Relaxed structures from a DFT study of S substituting for Ni at the coincidence interface of NiAl(110) with two sheets of graphene

They can include metastable forms and reference structures, such as a clean host or a free molecule. Learned potentials proposed many of the starting structures, and made any amorphous part.

A periodic cell (Al54C80Ni53S), relaxed in r2SCAN+rVV10 with the first 58 atoms held:
188
Lattice="8.5725 0 0 0 12.1234 0 -4.1205 0 20.717" pbc="T T T"
C -2.242 1.199 15.523
C -0.816 1.199 15.523
C 2.044 1.199 15.521
C 3.47 1.199 15.521
C -2.959 2.412 15.52
C -0.099 2.412 15.523
C 1.327 2.412 15.523
C 4.187 2.412 15.52
C -2.242 3.624 15.518
C -0.817 3.624 15.521
C 2.045 3.624 15.52
C 3.47 3.624 15.517
C -2.959 4.836 15.518
C -0.098 4.836 15.52
C 1.327 4.836 15.518
C 4.188 4.836 15.517
C -2.242 6.049 15.521
C -0.816 6.049 15.519
C 2.044 6.049 15.517
C 3.47 6.049 15.518
C -2.959 7.262 15.518
C -0.098 7.261 15.52
C 1.327 7.261 15.518
C 4.188 7.262 15.517
C -2.242 8.473 15.518
C -0.817 8.473 15.521
C 2.045 8.473 15.52
C 3.47 8.473 15.517
C -2.959 9.685 15.52
C -0.099 9.686 15.523
C 1.327 9.686 15.523
C 4.187 9.686 15.52
C -2.242 10.898 15.523
C -0.816 10.898 15.523
C 2.044 10.899 15.521
C 3.47 10.899 15.521
C -2.96 12.11 15.522
C -0.098 12.11 15.523
C 1.327 12.11 15.521
C 4.188 12.11 15.52
Al -2.02 2.006 19.077
Al 0.838 2.009 19.075
Al 3.696 2.007 19.075
Al -2.019 6.049 19.073
Al 0.839 6.049 19.079
Al 3.695 6.049 19.073
Al -2.02 10.091 19.077
Al 0.838 10.088 19.075
Al 3.696 10.09 19.075
Ni -3.449 4.03 19.255
Ni -0.593 4.028 19.253
Ni 2.267 4.027 19.254
Ni -3.449 8.068 19.255
Ni -0.593 8.07 19.253
Ni 2.267 8.07 19.254
Ni -3.45 12.11 19.255
Ni -0.588 12.11 19.254
Ni 2.263 12.11 19.255
Al 2.1 4.028 0.443
Al 4.958 4.028 0.442
Al 7.815 4.029 0.444
Al 2.1 8.07 0.443
Al 4.958 8.069 0.442
Al 7.815 8.069 0.444
Al 2.101 12.11 0.45
Al 7.816 12.11 0.447
Ni 0.672 2.008 0.464
Ni 3.529 2.006 0.463
Ni 6.386 2.007 0.466
Ni 0.671 6.049 0.471
Ni 3.529 6.049 0.473
Ni 6.387 6.048 0.473
Ni 0.672 10.09 0.464
Ni 3.529 10.091 0.463
Ni 6.387 10.09 0.466
Al 4.956 12.11 0.45
Ni 0.674 4.034 2.448
Ni 3.53 4.029 2.445
Ni 0.674 8.064 2.448
Ni 3.53 8.069 2.445
Al 2.098 2.006 2.47
Al 4.956 2.005 2.47
Al 7.818 2.01 2.47
Ni 6.383 4.028 2.452
Al 2.108 6.049 2.481
Al 4.952 6.049 2.481
Al 7.812 6.049 2.483
Ni 6.383 8.07 2.452
Al 2.098 10.091 2.471
Al 4.956 10.092 2.47
Al 7.818 10.088 2.47
Ni 0.669 12.111 2.462
Ni 3.527 12.11 2.476
Ni 6.391 12.11 2.456
Ni 0.669 2.008 4.501
Ni 3.524 2.013 4.495
Ni 6.391 2.009 4.485
Al -0.754 4.032 4.473
Al 2.095 4.027 4.471
Al 4.957 4.028 4.472
Ni 0.695 6.049 4.495
Ni 3.532 6.048 4.544
Ni 6.358 6.049 4.511
Al -0.754 8.066 4.473
Al 2.096 8.071 4.471
Al 4.957 8.07 4.472
Ni 0.669 10.09 4.501
Ni 3.525 10.085 4.496
Ni 6.391 10.089 4.486
Al -0.758 12.11 4.486
Al 2.098 12.111 4.49
Al 4.96 12.111 4.486
Al -0.763 2.015 6.504
Al 2.099 1.987 6.502
Al 4.967 2 6.493
Ni 0.688 4.034 6.495
Ni 3.52 3.997 6.454
Ni 6.383 4.039 6.466
Al -0.751 6.049 6.45
Ni 0.689 8.065 6.494
Ni 3.52 8.101 6.453
Ni 6.382 8.059 6.466
Al -0.763 10.083 6.504
Al 2.099 10.111 6.502
Al 4.967 10.099 6.493
Ni 0.659 12.11 6.511
Ni 3.539 12.111 6.516
Ni 6.391 12.111 6.493
Al 2.118 6.049 6.567
Al 4.909 6.049 6.595
Ni 0.661 1.993 8.418
Ni 3.552 2.043 8.416
Ni 6.385 1.988 8.419
Ni 6.483 6.049 8.377
Ni 0.663 10.105 8.418
Ni 3.551 10.055 8.416
Ni 6.385 10.11 8.419
Al 2.098 3.966 8.537
Al 4.994 4.034 8.531
Ni 0.49 6.049 8.454
Al 2.097 8.131 8.537
Al 4.994 8.064 8.531
Al -0.783 3.983 8.62
Al -0.783 8.115 8.619
Al -0.761 12.11 8.615
Al 2.118 12.111 8.616
Al 4.949 12.11 8.615
S 2.427 6.047 9.522
C -1.52 0.027 12.158
C 1.34 0.027 12.157
C 2.766 0.027 12.157
C 5.627 0.027 12.158
C -0.802 1.24 12.17
C 0.622 1.24 12.171
C 3.484 1.241 12.173
C 4.908 1.24 12.172
C -1.521 2.452 12.196
C 1.341 2.452 12.213
C 2.765 2.452 12.216
C 5.627 2.452 12.2
C -0.802 3.664 12.238
C 4.909 3.664 12.249
C -0.802 8.513 12.235
C 4.909 8.513 12.246
C -1.521 9.725 12.193
C 1.341 9.725 12.21
C 2.765 9.725 12.213
C 5.627 9.725 12.197
C -0.802 10.937 12.168
C 0.622 10.937 12.169
C 3.484 10.937 12.171
C 4.908 10.937 12.17
C 0.623 3.665 12.259
C 3.483 3.665 12.274
C -1.521 4.877 12.269
C 1.341 4.876 12.332
C 2.766 4.875 12.349
C 5.627 4.877 12.278
C -0.801 6.089 12.294
C 0.622 6.089 12.332
C 4.907 6.089 12.315
C -1.521 7.3 12.267
C 1.341 7.301 12.327
C 2.766 7.302 12.344
C 5.627 7.301 12.276
C 0.623 8.512 12.254
C 3.483 8.512 12.269
C 3.486 6.089 12.367

A periodic cell (Al54C80Ni53S), relaxed in r2SCAN+rVV10 with the first 58 atoms held:
188
Lattice="8.5725 0 0 0 12.1234 0 -4.1205 0 20.717" pbc="T T T"
C -2.242 1.199 15.523
C -0.816 1.199 15.523
C 2.044 1.199 15.521
C 3.47 1.199 15.521
C -2.959 2.412 15.52
C -0.099 2.412 15.523
C 1.327 2.412 15.523
C 4.187 2.412 15.52
C -2.242 3.624 15.518
C -0.817 3.624 15.521
C 2.045 3.624 15.52
C 3.47 3.624 15.517
C -2.959 4.836 15.518
C -0.098 4.836 15.52
C 1.327 4.836 15.518
C 4.188 4.836 15.517
C -2.242 6.049 15.521
C -0.816 6.049 15.519
C 2.044 6.049 15.517
C 3.47 6.049 15.518
C -2.959 7.262 15.518
C -0.098 7.261 15.52
C 1.327 7.261 15.518
C 4.188 7.262 15.517
C -2.242 8.473 15.518
C -0.817 8.473 15.521
C 2.045 8.473 15.52
C 3.47 8.473 15.517
C -2.959 9.685 15.52
C -0.099 9.686 15.523
C 1.327 9.686 15.523
C 4.187 9.686 15.52
C -2.242 10.898 15.523
C -0.816 10.898 15.523
C 2.044 10.899 15.521
C 3.47 10.899 15.521
C -2.96 12.11 15.522
C -0.098 12.11 15.523
C 1.327 12.11 15.521
C 4.188 12.11 15.52
Al -2.02 2.006 19.077
Al 0.838 2.009 19.075
Al 3.696 2.007 19.075
Al -2.019 6.049 19.073
Al 0.839 6.049 19.079
Al 3.695 6.049 19.073
Al -2.02 10.091 19.077
Al 0.838 10.088 19.075
Al 3.696 10.09 19.075
Ni -3.449 4.03 19.255
Ni -0.593 4.028 19.253
Ni 2.267 4.027 19.254
Ni -3.449 8.068 19.255
Ni -0.593 8.07 19.253
Ni 2.267 8.07 19.254
Ni -3.45 12.11 19.255
Ni -0.588 12.11 19.254
Ni 2.263 12.11 19.255
Al 2.101 4.028 0.444
Al 4.957 4.029 0.444
Al 7.816 4.028 0.444
Al 2.101 8.069 0.444
Al 4.957 8.068 0.444
Al 7.816 8.069 0.444
Al 2.1 12.11 0.449
Al 4.959 12.11 0.448
Ni 0.671 2.006 0.463
Ni 3.53 2.007 0.466
Ni 6.387 2.008 0.465
Ni 0.672 6.049 0.475
Ni 3.529 6.048 0.475
Ni 6.387 6.049 0.474
Ni 0.671 10.091 0.463
Ni 3.53 10.09 0.466
Ni 6.387 10.089 0.465
Al 7.816 12.111 0.45
Ni 0.672 4.029 2.447
Ni 0.672 8.069 2.447
Al 2.1 2.005 2.47
Al 4.961 2.01 2.471
Al 7.814 2.006 2.471
Ni 3.527 4.028 2.454
Ni 6.39 4.034 2.45
Al 2.095 6.049 2.485
Al 4.956 6.049 2.485
Al 7.824 6.049 2.484
Ni 3.527 8.069 2.454
Ni 6.39 8.064 2.45
Al 2.1 10.092 2.471
Al 4.961 10.088 2.471
Al 7.814 10.091 2.471
Ni 0.671 12.11 2.476
Ni 3.533 12.11 2.456
Ni 6.385 12.111 2.463
Ni 0.668 2.013 4.496
Ni 3.535 2.009 4.486
Ni 6.385 2.007 4.501
Al -0.761 4.026 4.475
Al 2.1 4.028 4.474
Al 4.963 4.033 4.475
Ni 3.503 6.049 4.514
Ni 6.412 6.049 4.503
Al -0.761 8.071 4.475
Al 2.1 8.069 4.473
Al 4.963 8.065 4.476
Ni 0.668 10.085 4.497
Ni 3.535 10.088 4.486
Ni 6.385 10.09 4.501
Al -0.758 12.11 4.491
Al 2.104 12.111 4.487
Al 4.957 12.11 4.486
Ni 0.673 6.048 4.551
Al -0.758 1.986 6.503
Al 2.112 1.999 6.494
Al 4.952 2.015 6.504
Ni 0.664 3.996 6.456
Ni 3.527 4.039 6.468
Ni 6.405 4.034 6.499
Al 4.966 6.049 6.457
Ni 0.664 8.101 6.456
Ni 3.526 8.059 6.468
Ni 6.405 8.064 6.499
Al -0.757 10.111 6.503
Al 2.112 10.099 6.494
Al 4.952 10.082 6.504
Ni 0.683 12.111 6.517
Ni 3.534 12.111 6.495
Ni 6.374 12.11 6.511
Al -0.736 6.049 6.581
Al 2.055 6.049 6.596
Ni 0.698 2.042 8.417
Ni 3.529 1.984 8.422
Ni 6.375 1.994 8.418
Ni 3.625 6.049 8.384
Ni 0.698 10.056 8.418
Ni 3.529 10.114 8.422
Ni 6.376 10.104 8.418
Al -0.76 3.956 8.544
Al 2.139 4.032 8.531
Ni 6.205 6.049 8.467
Al -0.761 8.14 8.544
Al 2.139 8.066 8.532
Al 4.93 3.982 8.623
Al 4.931 8.116 8.622
Al -0.741 12.111 8.611
Al 2.091 12.111 8.62
Al 4.959 12.11 8.617
S -0.412 6.048 9.5
C -1.523 0.007 12.158
C 1.337 0.007 12.153
C 2.762 0.007 12.152
C 5.624 0.007 12.159
C -0.805 1.221 12.172
C 0.619 1.221 12.167
C 3.481 1.221 12.164
C 4.905 1.221 12.169
C -1.524 2.433 12.209
C 1.338 2.433 12.198
C 2.762 2.433 12.192
C 5.625 2.432 12.203
C 3.481 3.645 12.228
C 4.906 3.645 12.235
C 3.481 8.493 12.225
C 4.906 8.493 12.232
C -1.524 9.705 12.206
C 1.338 9.705 12.196
C 2.762 9.705 12.19
C 5.624 9.706 12.201
C -0.805 10.917 12.17
C 0.619 10.917 12.166
C 3.481 10.917 12.163
C 4.905 10.918 12.167
C -0.806 3.645 12.268
C 0.619 3.645 12.257
C -1.524 4.857 12.334
C 1.338 4.858 12.302
C 2.763 4.857 12.267
C 5.625 4.857 12.291
C 3.483 6.069 12.275
C 4.906 6.069 12.289
C -1.524 7.281 12.331
C 1.338 7.28 12.3
C 2.763 7.281 12.265
C 5.625 7.281 12.289
C -0.806 8.493 12.265
C 0.619 8.493 12.254
C -0.806 6.069 12.38
C 0.62 6.069 12.359

A periodic cell (Al54C80Ni53S), relaxed in r2SCAN+rVV10 with the first 58 atoms held:
188
Lattice="8.5725 0 0 0 12.1234 0 -4.1205 0 20.717" pbc="T T T"
C -2.242 1.199 15.523
C -0.816 1.199 15.523
C 2.044 1.199 15.521
C 3.47 1.199 15.521
C -2.959 2.412 15.52
C -0.099 2.412 15.523
C 1.327 2.412 15.523
C 4.187 2.412 15.52
C -2.242 3.624 15.518
C -0.817 3.624 15.521
C 2.045 3.624 15.52
C 3.47 3.624 15.517
C -2.959 4.836 15.518
C -0.098 4.836 15.52
C 1.327 4.836 15.518
C 4.188 4.836 15.517
C -2.242 6.049 15.521
C -0.816 6.049 15.519
C 2.044 6.049 15.517
C 3.47 6.049 15.518
C -2.959 7.262 15.518
C -0.098 7.261 15.52
C 1.327 7.261 15.518
C 4.188 7.262 15.517
C -2.242 8.473 15.518
C -0.817 8.473 15.521
C 2.045 8.473 15.52
C 3.47 8.473 15.517
C -2.959 9.685 15.52
C -0.099 9.686 15.523
C 1.327 9.686 15.523
C 4.187 9.686 15.52
C -2.242 10.898 15.523
C -0.816 10.898 15.523
C 2.044 10.899 15.521
C 3.47 10.899 15.521
C -2.96 12.11 15.522
C -0.098 12.11 15.523
C 1.327 12.11 15.521
C 4.188 12.11 15.52
Al -2.02 2.006 19.077
Al 0.838 2.009 19.075
Al 3.696 2.007 19.075
Al -2.019 6.049 19.073
Al 0.839 6.049 19.079
Al 3.695 6.049 19.073
Al -2.02 10.091 19.077
Al 0.838 10.088 19.075
Al 3.696 10.09 19.075
Ni -3.449 4.03 19.255
Ni -0.593 4.028 19.253
Ni 2.267 4.027 19.254
Ni -3.449 8.068 19.255
Ni -0.593 8.07 19.253
Ni 2.267 8.07 19.254
Ni -3.45 12.11 19.255
Ni -0.588 12.11 19.254
Ni 2.263 12.11 19.255
Al 2.102 4.028 0.447
Al 4.958 4.029 0.449
Al 7.814 4.028 0.449
Al 2.1 8.07 0.445
Al 4.958 8.069 0.443
Al 7.816 8.069 0.444
Al 2.101 12.11 0.444
Al 4.958 12.11 0.445
Al 7.815 12.11 0.444
Ni 0.672 2.008 0.466
Ni 3.53 2.007 0.465
Ni 6.386 2.009 0.463
Ni 0.672 6.048 0.465
Ni 3.529 6.049 0.464
Ni 6.388 6.048 0.463
Ni 0.672 10.09 0.474
Ni 3.53 10.09 0.473
Ni 6.387 10.089 0.474
Ni 6.387 8.069 2.447
Ni 6.388 12.11 2.447
Al 2.104 2.006 2.47
Al 4.957 2.009 2.471
Al 7.815 2.01 2.471
Ni 0.677 4.028 2.456
Ni 3.527 4.028 2.462
Ni 6.386 4.028 2.475
Al 4.956 6.047 2.47
Al 7.816 6.046 2.47
Al 2.104 6.051 2.47
Ni 0.67 8.069 2.453
Ni 3.532 8.075 2.45
Al 2.099 10.09 2.485
Al 4.967 10.089 2.483
Al 7.81 10.09 2.484
Ni 0.67 12.111 2.453
Ni 3.533 12.105 2.451
Ni 0.677 2.006 4.486
Ni 3.528 2.008 4.5
Ni 6.384 2.003 4.497
Al -0.753 4.028 4.486
Al 2.1 4.028 4.486
Al 4.957 4.028 4.49
Ni 0.678 6.05 4.486
Ni 3.527 6.048 4.501
Ni 6.383 6.054 4.494
Al -0.757 8.069 4.473
Al 2.105 8.073 4.475
Al 4.954 8.067 4.473
Ni 0.646 10.09 4.513
Ni 3.553 10.09 4.5
Ni 6.39 10.089 4.549
Al -0.757 12.111 4.473
Al 2.105 12.106 4.475
Al 4.954 12.112 4.474
Ni 6.38 0.019 6.456
Al -0.745 2.016 6.495
Al 2.095 2 6.503
Al 4.957 2.029 6.503
Ni 0.677 4.028 6.494
Ni 3.518 4.028 6.51
Ni 6.398 4.028 6.516
Al -0.746 6.04 6.493
Al 4.958 6.027 6.501
Al 2.095 6.056 6.505
Ni 6.38 8.037 6.455
Ni 0.668 8.079 6.467
Ni 3.549 8.075 6.498
Al 2.108 10.089 6.457
Ni 0.669 12.1 6.468
Ni 3.548 12.105 6.497
Al -0.802 10.09 6.597
Al 4.978 10.09 6.575
Ni 0.675 2.03 8.421
Ni 3.518 2.023 8.418
Ni 6.411 1.973 8.418
Ni 0.669 6.026 8.422
Ni 3.522 6.033 8.418
Ni 6.412 6.082 8.414
Ni 0.769 10.089 8.384
Al 4.955 0.055 8.539
Al 4.957 8 8.54
Al -0.719 8.074 8.533
Ni 3.35 10.089 8.464
Al -0.718 12.107 8.533
Al 2.075 0.032 8.621
Al -0.766 4.026 8.618
Al 2.101 4.03 8.614
Al 4.976 4.027 8.615
Al 2.074 8.021 8.618
S 5.3 10.087 9.505
C -0.829 1.209 12.21
C 0.596 1.21 12.201
C 3.458 1.21 12.223
C 4.882 1.21 12.233
C -1.548 2.421 12.18
C 1.315 2.422 12.174
C 2.739 2.422 12.179
C 5.601 2.421 12.185
C -0.829 3.634 12.158
C 0.596 3.635 12.158
C 3.457 3.634 12.162
C 4.883 3.634 12.161
C -1.547 4.848 12.165
C 1.315 4.848 12.16
C 2.739 4.848 12.162
C 5.601 4.848 12.168
C -0.828 6.061 12.189
C 0.596 6.06 12.179
C 3.459 6.06 12.191
C 4.882 6.06 12.2
C -1.547 7.271 12.239
C 1.315 7.273 12.212
C 2.74 7.273 12.223
C 0.597 8.485 12.249
C 1.314 12.121 12.236
C 5.601 7.272 12.255
C -0.829 8.485 12.272
C 3.459 8.485 12.287
C 4.883 8.483 12.324
C -1.548 9.696 12.332
C 1.316 9.697 12.271
C 2.74 9.697 12.298
C -0.829 10.908 12.29
C 0.596 10.908 12.264
C 3.459 10.909 12.321
C -1.548 12.121 12.267
C 2.74 12.121 12.257
C 5.6 12.121 12.299
C 5.602 9.696 12.381
C 4.881 10.91 12.368

A periodic cell (Al54C80Ni53S), relaxed in r2SCAN+rVV10 with the first 58 atoms held:
188
Lattice="8.5725 0 0 0 12.1234 0 -4.1205 0 20.717" pbc="T T T"
C -2.242 1.199 15.523
C -0.816 1.199 15.523
C 2.044 1.199 15.521
C 3.47 1.199 15.521
C -2.959 2.412 15.52
C -0.099 2.412 15.523
C 1.327 2.412 15.523
C 4.187 2.412 15.52
C -2.242 3.624 15.518
C -0.817 3.624 15.521
C 2.045 3.624 15.52
C 3.47 3.624 15.517
C -2.959 4.836 15.518
C -0.098 4.836 15.52
C 1.327 4.836 15.518
C 4.188 4.836 15.517
C -2.242 6.049 15.521
C -0.816 6.049 15.519
C 2.044 6.049 15.517
C 3.47 6.049 15.518
C -2.959 7.262 15.518
C -0.098 7.261 15.52
C 1.327 7.261 15.518
C 4.188 7.262 15.517
C -2.242 8.473 15.518
C -0.817 8.473 15.521
C 2.045 8.473 15.52
C 3.47 8.473 15.517
C -2.959 9.685 15.52
C -0.099 9.686 15.523
C 1.327 9.686 15.523
C 4.187 9.686 15.52
C -2.242 10.898 15.523
C -0.816 10.898 15.523
C 2.044 10.899 15.521
C 3.47 10.899 15.521
C -2.96 12.11 15.522
C -0.098 12.11 15.523
C 1.327 12.11 15.521
C 4.188 12.11 15.52
Al -2.02 2.006 19.077
Al 0.838 2.009 19.075
Al 3.696 2.007 19.075
Al -2.019 6.049 19.073
Al 0.839 6.049 19.079
Al 3.695 6.049 19.073
Al -2.02 10.091 19.077
Al 0.838 10.088 19.075
Al 3.696 10.09 19.075
Ni -3.449 4.03 19.255
Ni -0.593 4.028 19.253
Ni 2.267 4.027 19.254
Ni -3.449 8.068 19.255
Ni -0.593 8.07 19.253
Ni 2.267 8.07 19.254
Ni -3.45 12.11 19.255
Ni -0.588 12.11 19.254
Ni 2.263 12.11 19.255
Al 4.956 4.029 0.449
Al 7.817 4.029 0.447
Al 2.1 8.07 0.444
Al 4.958 8.07 0.443
Al 7.815 8.07 0.445
Al 2.101 12.111 0.443
Al 4.958 12.111 0.445
Al 7.814 12.11 0.445
Ni 0.672 2.008 0.465
Ni 3.529 2.01 0.463
Ni 6.387 2.009 0.466
Al 2.101 4.029 0.45
Ni 0.672 6.05 0.464
Ni 3.528 6.048 0.463
Ni 6.388 6.049 0.466
Ni 0.671 10.091 0.473
Ni 3.53 10.09 0.474
Ni 6.386 10.09 0.474
Ni 0.674 8.076 2.45
Ni 3.53 8.071 2.447
Ni 0.675 12.106 2.449
Ni 3.529 12.111 2.447
Al 2.099 2.01 2.471
Al 4.957 2.011 2.471
Al 7.818 2.007 2.471
Ni 0.669 4.03 2.463
Ni 3.528 4.029 2.476
Ni 6.391 4.03 2.456
Al 2.098 6.049 2.471
Al 4.957 6.048 2.47
Al 7.819 6.052 2.471
Ni 6.383 8.07 2.453
Al 2.109 10.091 2.483
Al 4.952 10.091 2.483
Al 7.813 10.091 2.484
Ni 6.384 12.112 2.454
Ni 0.669 2.01 4.501
Ni 3.525 2.005 4.496
Ni 6.392 2.009 4.486
Al -0.758 4.03 4.486
Al 2.099 4.03 4.491
Al 4.961 4.03 4.487
Ni 0.67 6.051 4.501
Ni 3.524 6.056 4.496
Ni 6.391 6.052 4.486
Al -0.753 8.075 4.474
Al 2.096 8.069 4.474
Al 4.957 8.071 4.474
Ni 0.696 10.092 4.499
Ni 3.531 10.091 4.548
Ni 6.359 10.092 4.512
Al -0.753 12.109 4.474
Al 2.096 12.114 4.473
Al 4.957 12.113 4.473
Ni 3.52 0.021 6.455
Al -0.763 2.003 6.505
Al 2.099 2.031 6.502
Al 4.967 2.019 6.494
Ni 0.659 4.03 6.512
Ni 3.54 4.031 6.517
Ni 6.391 4.03 6.495
Al 2.099 6.029 6.505
Al 4.968 6.043 6.493
Al -0.763 6.058 6.503
Ni 3.52 8.04 6.458
Ni 0.689 8.077 6.499
Ni 6.383 8.082 6.467
Al -0.751 10.093 6.453
Ni 0.69 12.108 6.497
Ni 6.382 12.103 6.467
Al 2.12 10.092 6.575
Al 4.911 10.092 6.596
Ni 0.663 2.025 8.419
Ni 3.551 1.973 8.418
Ni 6.385 2.034 8.421
Ni 0.656 6.035 8.419
Ni 6.387 6.028 8.42
Ni 3.556 6.087 8.418
Ni 6.482 10.092 8.38
Al 2.095 0.056 8.542
Al 2.095 8.001 8.544
Al 4.996 8.076 8.534
Ni 0.49 10.095 8.458
Al 4.996 12.108 8.532
Al -0.785 0.036 8.617
Al -0.759 4.029 8.619
Al 2.118 4.033 8.611
Al 4.947 4.029 8.619
Al -0.785 8.027 8.621
S 2.436 10.09 9.509
C -1.53 0.01 12.245
C -0.812 1.222 12.21
C 0.613 1.221 12.215
C 3.475 1.221 12.225
C 4.899 1.222 12.217
C -1.53 2.433 12.175
C 1.332 2.433 12.18
C 2.756 2.433 12.181
C 5.618 2.433 12.177
C -0.812 3.647 12.157
C 0.613 3.646 12.158
C 3.474 3.646 12.16
C 4.899 3.647 12.158
C -1.53 4.86 12.162
C 1.331 4.86 12.162
C 2.756 4.86 12.162
C 5.618 4.86 12.163
C -0.811 6.072 12.187
C 0.613 6.073 12.188
C 3.475 6.073 12.191
C 4.899 6.072 12.19
C -1.53 7.284 12.219
C 1.331 7.285 12.244
C 2.756 7.285 12.248
C 5.617 7.284 12.223
C 1.331 0.009 12.279
C 2.757 0.009 12.29
C 5.617 0.01 12.252
C -0.812 8.497 12.263
C 0.613 8.497 12.295
C 3.474 8.496 12.315
C 4.899 8.496 12.274
C -1.531 9.709 12.28
C 5.618 9.709 12.287
C -0.811 10.92 12.284
C 0.612 10.92 12.321
C 3.475 10.921 12.35
C 4.898 10.921 12.3
C 1.33 9.708 12.362
C 2.756 9.708 12.38

A periodic cell (Al54C80Ni53S), relaxed in r2SCAN+rVV10 with the first 58 atoms held:
188
Lattice="8.5725 0 0 0 12.1234 0 -4.1205 0 20.717" pbc="T T T"
C -2.242 1.199 15.523
C -0.816 1.199 15.523
C 2.044 1.199 15.521
C 3.47 1.199 15.521
C -2.959 2.412 15.52
C -0.099 2.412 15.523
C 1.327 2.412 15.523
C 4.187 2.412 15.52
C -2.242 3.624 15.518
C -0.817 3.624 15.521
C 2.045 3.624 15.52
C 3.47 3.624 15.517
C -2.959 4.836 15.518
C -0.098 4.836 15.52
C 1.327 4.836 15.518
C 4.188 4.836 15.517
C -2.242 6.049 15.521
C -0.816 6.049 15.519
C 2.044 6.049 15.517
C 3.47 6.049 15.518
C -2.959 7.262 15.518
C -0.098 7.261 15.52
C 1.327 7.261 15.518
C 4.188 7.262 15.517
C -2.242 8.473 15.518
C -0.817 8.473 15.521
C 2.045 8.473 15.52
C 3.47 8.473 15.517
C -2.959 9.685 15.52
C -0.099 9.686 15.523
C 1.327 9.686 15.523
C 4.187 9.686 15.52
C -2.242 10.898 15.523
C -0.816 10.898 15.523
C 2.044 10.899 15.521
C 3.47 10.899 15.521
C -2.96 12.11 15.522
C -0.098 12.11 15.523
C 1.327 12.11 15.521
C 4.188 12.11 15.52
Al -2.02 2.006 19.077
Al 0.838 2.009 19.075
Al 3.696 2.007 19.075
Al -2.019 6.049 19.073
Al 0.839 6.049 19.079
Al 3.695 6.049 19.073
Al -2.02 10.091 19.077
Al 0.838 10.088 19.075
Al 3.696 10.09 19.075
Ni -3.449 4.03 19.255
Ni -0.593 4.028 19.253
Ni 2.267 4.027 19.254
Ni -3.449 8.068 19.255
Ni -0.593 8.07 19.253
Ni 2.267 8.07 19.254
Ni -3.45 12.11 19.255
Ni -0.588 12.11 19.254
Ni 2.263 12.11 19.255
Al 2.1 4.029 0.445
Al 4.958 4.028 0.443
Al 7.816 4.028 0.443
Al 2.1 8.069 0.445
Al 4.958 8.069 0.443
Al 7.816 8.069 0.444
Al 2.102 12.11 0.446
Al 7.813 12.11 0.449
Ni 0.672 2.007 0.466
Ni 3.53 2.008 0.465
Ni 6.386 2.007 0.463
Ni 0.672 6.049 0.474
Ni 3.528 6.049 0.473
Ni 6.388 6.049 0.475
Ni 0.672 10.091 0.466
Ni 3.53 10.089 0.465
Ni 6.386 10.091 0.463
Al 4.958 12.111 0.451
Ni 3.532 4.034 2.45
Ni 6.387 4.029 2.447
Ni 3.532 8.064 2.45
Ni 6.387 8.069 2.446
Al 2.104 2.01 2.47
Al 4.956 2.006 2.471
Al 7.815 2.005 2.47
Ni 0.669 4.028 2.453
Al 2.098 6.049 2.485
Al 4.967 6.049 2.483
Al 7.81 6.049 2.484
Ni 0.67 8.07 2.453
Al 2.104 10.088 2.47
Al 4.956 10.091 2.471
Al 7.815 10.092 2.47
Ni 0.676 12.11 2.455
Ni 3.527 12.111 2.462
Ni 6.386 12.11 2.476
Ni 0.677 2.009 4.485
Ni 3.527 2.008 4.5
Ni 6.383 2.013 4.495
Al -0.757 4.028 4.473
Al 2.105 4.032 4.475
Al 4.954 4.027 4.473
Ni 0.646 6.049 4.514
Ni 3.553 6.049 4.5
Ni 6.389 6.049 4.55
Al -0.757 8.07 4.472
Al 2.105 8.066 4.475
Al 4.954 8.072 4.473
Ni 0.677 10.089 4.486
Ni 3.527 10.09 4.5
Ni 6.383 10.086 4.495
Al -0.753 12.111 4.487
Al 2.1 12.11 4.486
Al 4.956 12.111 4.49
Al -0.746 1.999 6.494
Al 2.095 2.015 6.503
Al 4.957 1.986 6.502
Ni 0.668 4.039 6.467
Ni 3.549 4.034 6.498
Ni 6.379 3.995 6.454
Al 2.109 6.049 6.458
Ni 0.667 8.059 6.467
Ni 3.549 8.065 6.497
Ni 6.38 8.102 6.454
Al -0.746 10.099 6.494
Al 2.095 10.083 6.504
Al 4.957 10.112 6.502
Ni 0.678 12.111 6.494
Ni 3.517 12.11 6.511
Ni 6.397 12.111 6.515
Al -0.803 6.049 6.597
Al 4.979 6.049 6.576
Ni 0.673 1.985 8.421
Ni 3.516 1.99 8.418
Ni 6.411 2.044 8.416
Ni 0.766 6.049 8.385
Ni 0.673 10.114 8.421
Ni 3.518 10.108 8.418
Ni 6.411 10.053 8.417
Al -0.719 4.032 8.534
Al 4.953 3.958 8.541
Ni 3.354 6.049 8.466
Al -0.719 8.066 8.534
Al 4.953 8.139 8.541
Al 2.074 3.984 8.615
Al 2.075 8.114 8.614
Al -0.768 12.111 8.615
Al 2.099 12.111 8.621
Al 4.978 12.111 8.613
S 5.312 6.048 9.498
C -1.59 0 12.163
C 1.271 0 12.157
C 2.696 0 12.156
C 5.557 0 12.163
C -0.872 1.213 12.173
C 0.552 1.213 12.167
C 3.415 1.213 12.171
C 4.839 1.213 12.176
C -1.591 2.424 12.208
C 1.271 2.425 12.193
C 2.696 2.425 12.199
C 5.558 2.425 12.215
C -0.873 3.637 12.241
C 0.552 3.637 12.226
C -0.873 8.486 12.24
C 0.552 8.486 12.226
C -1.591 9.698 12.207
C 1.271 9.698 12.192
C 2.696 9.697 12.198
C 5.558 9.698 12.214
C -0.872 10.91 12.173
C 0.552 10.91 12.167
C 3.414 10.909 12.171
C 4.839 10.91 12.175
C 3.414 3.637 12.254
C 4.839 3.637 12.273
C -1.592 4.849 12.302
C 1.271 4.849 12.258
C 2.696 4.85 12.283
C 5.557 4.848 12.346
C -0.873 6.061 12.293
C 0.551 6.061 12.267
C 3.415 6.061 12.332
C -1.592 7.274 12.3
C 1.271 7.273 12.257
C 2.696 7.273 12.282
C 5.557 7.275 12.345
C 3.414 8.486 12.252
C 4.839 8.486 12.272
C 4.837 6.061 12.379
